Relaxed structures: Fm-3m TiC(100) on Fm-3m HoTe(100)

2 cells of TiC(100) on 1 of HoTe(100), with [010] along [011]; the film is strained by −0.5% and −0.5% in the plane and +0.4% along its normal. The learned potential PET-MAD placed the film on the substrate, for up to three pairs of terminations. DFT then relaxed up to 6 Å on each side of the interface, with the rest of the substrate held and the rest of the film rigid, and the same atoms of each slab alone.

The interface (12 C, 4 Ho, 4 Te and 12 Ti atoms), relaxed in r2SCAN+rVV10:
32
Lattice="4.3053 0 0 0 4.3053 0 0 0 38.4" pbc="T T F"
Te 0.009 4.272 7.147
Ho 2.161 2.12 7.837
Ho 0.009 4.268 10.253
Te 2.162 2.118 10.796
Ho 2.161 2.119 13.761
Te 0.008 4.272 13.856
Te 2.163 2.12 16.805
Ho 0.009 4.273 17.485
C 0.005 4.275 19.833
Ti 0.005 2.123 20.222
C 2.158 2.123 20.191
Ti 2.158 4.275 20.222
C 0.005 2.123 22.276
Ti 2.158 2.123 22.326
C 2.158 4.275 22.276
Ti 0.005 4.275 22.376
C 0.005 4.275 24.448
Ti 0.005 2.123 24.487
C 2.157 2.123 24.475
Ti 2.157 4.275 24.487
C 0.005 2.122 26.641
Ti 2.157 2.123 26.634
Ti 0.004 4.276 26.634
C 2.157 4.275 26.641
Ti 0.004 2.123 28.783
C 2.156 2.122 28.799
C 0.003 4.275 28.799
Ti 2.156 4.276 28.783
Ti 2.157 2.122 30.876
Ti 0.004 4.274 30.876
C 0.004 2.123 30.978
C 2.157 4.275 30.978

The slab of Fm-3m HoTe(100) alone (4 Ho and 4 Te atoms), relaxed in r2SCAN+rVV10:
8
Lattice="4.3053 0 0 0 4.3053 0 0 0 23.04" pbc="T T F"
Te 0.009 4.272 6.504
Ho 2.161 2.12 7.194
Ho 0.009 4.268 9.611
Te 2.162 2.118 10.153
Te 0.008 4.278 12.771
Ho 2.161 2.126 13.399
Ho 0.007 4.283 15.747
Te 2.16 2.131 16.49

The strained slab of Fm-3m TiC(100) alone (12 C and 12 Ti atoms), relaxed in r2SCAN+rVV10:
24
Lattice="4.3053 0 0 0 4.3053 0 0 0 24" pbc="T T F"
C 2.159 2.138 6.577
C 0.006 4.291 6.577
Ti 0.006 2.138 6.671
Ti 2.159 4.291 6.671
C 0.007 2.138 8.749
C 2.159 4.291 8.749
Ti 2.159 2.138 8.771
Ti 0.007 4.291 8.771
Ti 0.007 2.138 10.924
C 2.159 2.138 10.91
C 0.007 4.29 10.91
Ti 2.159 4.29 10.924
C 0.007 2.137 13.088
Ti 2.159 2.138 13.08
Ti 0.007 4.291 13.08
C 2.16 4.29 13.088
Ti 0.006 2.138 15.229
C 2.159 2.137 15.246
C 0.006 4.29 15.246
Ti 2.159 4.291 15.229
Ti 2.16 2.137 17.323
Ti 0.007 4.289 17.323
C 0.007 2.138 17.425
C 2.16 4.29 17.425
